Relaxed structures from a DFT study of these cases:
- the reaction Si* + iPrOH(g) → Si(OiPr)* + H* (on O) at a top Si atom (originally bonded to 4 O) on amorphous SiO2 with 1.4 free OH per nm²
- a top Si atom (originally bonded to 4 O) carrying 1 OiPr (the surface has 1 H on its O atoms) on amorphous SiO2 with 1.4 free OH per nm²

They can include metastable forms and reference structures, such as a clean host or a free molecule. Learned potentials proposed many of the starting structures, and made any amorphous part.

A slab (C3H16O59Si29), relaxed in r2SCAN+rVV10 with the first 34 atoms held:
107
Lattice="12.0481 0 0 -0.1842 12.0409 0 0 0 30" pbc="T T F"
H 6.495 8.504 6
H 1.397 2.37 6.221
H 5.891 4.253 6.189
H 11.44 11.547 6.235
O 0.269 11.591 6.618
O 0.771 2.226 6.933
O 8.161 3.645 7.092
H 10.633 4.226 7.212
Si 6.606 3.958 7.436
Si 6.571 8.685 7.449
Si 0.771 0.764 7.654
O 7.192 10.182 7.744
H 2.94 4.14 7.884
Si 9.444 3.98 8.027
O 5.941 2.668 8.148
O 7.549 7.546 8.092
O 5.076 8.57 8.086
O 2.237 0.405 8.21
O 6.488 5.182 8.481
O 9.145 0.083 8.704
O 11.695 0.874 8.784
O 9.067 5.368 8.81
O 3.884 10.753 8.875
O 9.703 2.679 8.951
Si 7.654 6.183 8.968
Si 7.948 10.878 9.001
Si 3.326 0.06 9.346
Si 10.2 1.178 9.301
Si 4.285 9.267 9.312
O 8.806 9.659 9.647
O 2.968 8.441 9.835
O 6.863 11.426 10.101
O 5.329 9.28 10.562
O 2.308 11.819 10.685
Si 3.041 4.295 9.376
O 4.467 1.145 9.64
Si 5.367 2.465 9.626
O 3.043 5.883 9.601
O 4.427 3.71 10.02
O 1.826 3.608 10.21
O 6.702 2.347 10.54
O 7.326 6.413 10.533
Si 2.819 7.063 10.659
O 10.396 1.072 10.879
Si 9.13 9.462 11.263
O 1.374 6.877 11.378
O 9.119 3.209 11.599
O 11.783 3.239 11.702
O 4.062 7.139 11.71
O 10.577 10.036 11.674
Si 7.068 11.551 11.699
Si 7.702 2.464 11.773
Si 1.358 3.364 11.756
O 8.97 7.936 11.778
Si 10.484 2.329 11.9
Si 7.651 7.001 12.002
Si 5.014 8.442 11.952
O 7.991 10.302 12.076
Si 2.001 0.304 12.153
O 8.172 0.867 12.17
O 1.988 1.941 12.241
O 6.422 7.924 12.529
O 0.321 11.808 12.477
O 5.765 11.851 12.599
O 1.764 4.673 12.666
Si 1.098 6.192 12.844
O 4.252 9.443 12.934
O 6.896 3.025 13.011
Si 11.281 10.711 12.993
O 7.837 5.842 13.103
O 2.87 11.751 13.228
O 10.376 1.661 13.346
O 11.624 5.902 13.348
O 0.063 9.541 13.751
Si 9.143 0.586 13.915
O 1.671 7.326 13.868
O 10.054 11.362 13.884
Si 3.601 10.501 13.961
Si 6.199 0.001 14.257
H 11.168 2.832 14.415
O 7.6 11.667 14.389
Si 7.158 2.656 14.583
Si 1.198 8.725 14.614
O 11.729 3.566 14.722
Si 11.178 5.08 14.703
Si 8.014 5.453 14.685
O 8.571 1.895 14.816
O 9.578 5.114 14.836
O 2.497 9.692 14.809
O 6.003 1.522 14.851
O 4.84 11.1 14.861
O 7.179 4.138 15.223
H 7.669 7.556 15.404
O 7.506 6.643 15.648
O 11.864 5.834 15.975
H 2.042 4.373 16.096
H 0.236 7.493 16.136
O 0.621 8.391 16.071
H 2.3 5.937 16.9
C 1.819 4.96 16.987
H 11.888 4.153 17.187
C 0.324 5.132 17.152
H 2.238 4.445 17.853
C -0.057 5.942 18.372
H 10.911 6.083 18.421
H 0.425 6.921 18.353
H 0.265 5.421 19.275

A slab (C3H16O59Si29), relaxed in r2SCAN+rVV10 with the first 34 atoms held:
107
Lattice="12.0481 0 0 -0.1842 12.0409 0 0 0 30" pbc="T T F"
H 6.495 8.504 6
H 1.397 2.37 6.221
H 5.891 4.253 6.189
H 11.44 11.547 6.235
O 0.269 11.591 6.618
O 0.771 2.226 6.933
O 8.161 3.645 7.092
H 10.633 4.226 7.212
Si 6.606 3.958 7.436
Si 6.571 8.685 7.449
Si 0.771 0.764 7.654
O 7.192 10.182 7.744
H 2.94 4.14 7.884
Si 9.444 3.98 8.027
O 5.941 2.668 8.148
O 7.549 7.546 8.092
O 5.076 8.57 8.086
O 2.237 0.405 8.21
O 6.488 5.182 8.481
O 9.145 0.083 8.704
O 11.695 0.874 8.784
O 9.067 5.368 8.81
O 3.884 10.753 8.875
O 9.703 2.679 8.951
Si 7.654 6.183 8.968
Si 7.948 10.878 9.001
Si 3.326 0.06 9.346
Si 10.2 1.178 9.301
Si 4.285 9.267 9.312
O 8.806 9.659 9.647
O 2.968 8.441 9.835
O 6.863 11.426 10.101
O 5.329 9.28 10.562
O 2.308 11.819 10.685
Si 3.039 4.295 9.376
O 4.467 1.145 9.639
Si 5.366 2.466 9.626
O 3.036 5.882 9.604
O 4.426 3.711 10.019
O 1.825 3.605 10.209
O 6.703 2.346 10.536
O 7.313 6.422 10.527
Si 2.813 7.064 10.66
O 10.4 1.076 10.88
Si 9.129 9.459 11.265
O 1.37 6.881 11.385
O 9.117 3.21 11.598
O 11.781 3.248 11.703
O 4.059 7.14 11.71
O 10.576 10.028 11.681
Si 7.07 11.551 11.699
Si 7.703 2.461 11.769
Si 1.357 3.367 11.756
O 8.964 7.931 11.775
Si 10.484 2.333 11.902
Si 7.644 7 11.997
Si 5.011 8.443 11.951
O 7.988 10.298 12.076
Si 2 0.305 12.152
O 8.176 0.866 12.166
O 1.982 1.941 12.24
O 6.414 7.916 12.542
O 0.324 11.803 12.478
O 5.767 11.851 12.599
O 1.771 4.677 12.661
Si 1.112 6.195 12.856
O 4.253 9.442 12.936
O 6.89 3.016 13.005
Si 11.283 10.707 12.998
O 7.812 5.815 13.076
O 2.876 11.757 13.225
O 10.376 1.668 13.348
O 11.651 5.916 13.4
O 0.069 9.541 13.759
Si 9.147 0.591 13.917
O 1.701 7.335 13.864
O 10.059 11.368 13.886
Si 3.604 10.508 13.96
Si 6.203 0.002 14.256
H 11.203 2.845 14.421
O 7.604 11.672 14.388
Si 7.151 2.655 14.578
Si 1.212 8.728 14.614
O 11.766 3.58 14.716
Si 11.172 5.078 14.732
Si 8.022 5.44 14.654
O 8.567 1.901 14.817
O 9.565 5.041 14.811
O 2.504 9.704 14.814
O 5.999 1.52 14.852
O 4.846 11.098 14.861
O 7.158 4.144 15.209
H 7.009 7.341 15.3
O 7.669 6.709 15.588
O 11.78 5.863 16.022
H 0.275 7.466 16.106
O 0.649 8.371 16.07
H 0.02 3.505 17.345
H 10.325 3.812 17.255
C 11.53 5.6 17.439
H 9.467 6.24 17.432
C 11.262 4.136 17.715
H 10.629 7.548 17.69
H 0.418 5.891 17.924
C 10.41 6.504 17.912
H 11.172 3.994 18.793
H 10.288 6.402 18.991

A slab (C3H16O59Si29), relaxed in r2SCAN+rVV10 with the first 34 atoms held:
107
Lattice="12.0481 0 0 -0.1842 12.0409 0 0 0 30" pbc="T T F"
H 6.495 8.504 6
H 1.397 2.37 6.221
H 5.891 4.253 6.189
H 11.44 11.547 6.235
O 0.269 11.591 6.618
O 0.771 2.226 6.933
O 8.161 3.645 7.092
H 10.633 4.226 7.212
Si 6.606 3.958 7.436
Si 6.571 8.685 7.449
Si 0.771 0.764 7.654
O 7.192 10.182 7.744
H 2.94 4.14 7.884
Si 9.444 3.98 8.027
O 5.941 2.668 8.148
O 7.549 7.546 8.092
O 5.076 8.57 8.086
O 2.237 0.405 8.21
O 6.488 5.182 8.481
O 9.145 0.083 8.704
O 11.695 0.874 8.784
O 9.067 5.368 8.81
O 3.884 10.753 8.875
O 9.703 2.679 8.951
Si 7.654 6.183 8.968
Si 7.948 10.878 9.001
Si 3.326 0.06 9.346
Si 10.2 1.178 9.301
Si 4.285 9.267 9.312
O 8.806 9.659 9.647
O 2.968 8.441 9.835
O 6.863 11.426 10.101
O 5.329 9.28 10.562
O 2.308 11.819 10.685
Si 3.019 4.28 9.374
O 4.464 1.145 9.64
Si 5.36 2.47 9.624
O 3.001 5.868 9.602
O 4.407 3.707 10.017
O 1.8 3.576 10.195
O 6.688 2.363 10.542
O 7.31 6.424 10.527
Si 2.83 7.062 10.65
O 10.406 1.082 10.881
Si 9.123 9.439 11.267
O 1.395 6.936 11.394
O 9.104 3.196 11.602
Si 1.338 3.35 11.747
O 4.083 7.116 11.688
O 10.574 10.001 11.703
Si 7.068 11.536 11.698
Si 7.694 2.444 11.773
O 11.769 3.233 11.759
O 8.958 7.912 11.785
Si 10.463 2.32 11.938
Si 5.013 8.434 11.942
Si 7.624 6.993 12.01
O 7.993 10.289 12.074
Si 1.996 0.292 12.153
O 8.153 0.851 12.151
O 1.971 1.927 12.241
O 6.416 7.944 12.531
O 0.332 11.759 12.499
O 1.763 4.68 12.62
O 5.758 11.806 12.602
Si 1.084 6.181 12.806
O 4.201 9.416 12.906
O 6.887 2.972 13.024
Si 11.266 10.688 13.017
O 7.725 5.806 13.089
O 11.579 5.949 13.188
O 2.869 11.749 13.235
O 10.341 1.625 13.361
O 0.036 9.514 13.815
O 1.617 7.268 13.925
Si 3.608 10.491 13.941
O 10.066 11.335 13.935
Si 9.151 0.57 13.95
Si 6.019 11.999 14.254
O 7.605 11.634 14.381
O 9.57 4.687 14.459
Si 7.136 2.605 14.596
Si 8.076 5.309 14.609
Si 11.035 5.338 14.612
Si 1.219 8.706 14.591
H 0.515 1.639 14.701
O 2.5 9.679 14.802
O 5.98 1.469 14.86
O 8.543 1.847 14.87
O 4.842 11.053 14.858
O 0.074 4.216 15.019
O 7.13 4.1 15.218
H 1.845 2.373 15.622
O 7.994 6.543 15.641
C 0.804 2.046 15.67
O 10.801 6.516 15.711
H 8.867 6.868 15.908
H 10.906 2.88 16.013
C 11.953 3.208 16.039
H 11.524 7.121 15.966
O 0.702 8.307 16.095
H 0.723 1.255 16.419
H 0.617 9.019 16.733
C 0.234 3.8 17.396
H 1.266 4.159 17.406
H 11.621 4.635 17.63
H 0.122 3.044 18.176
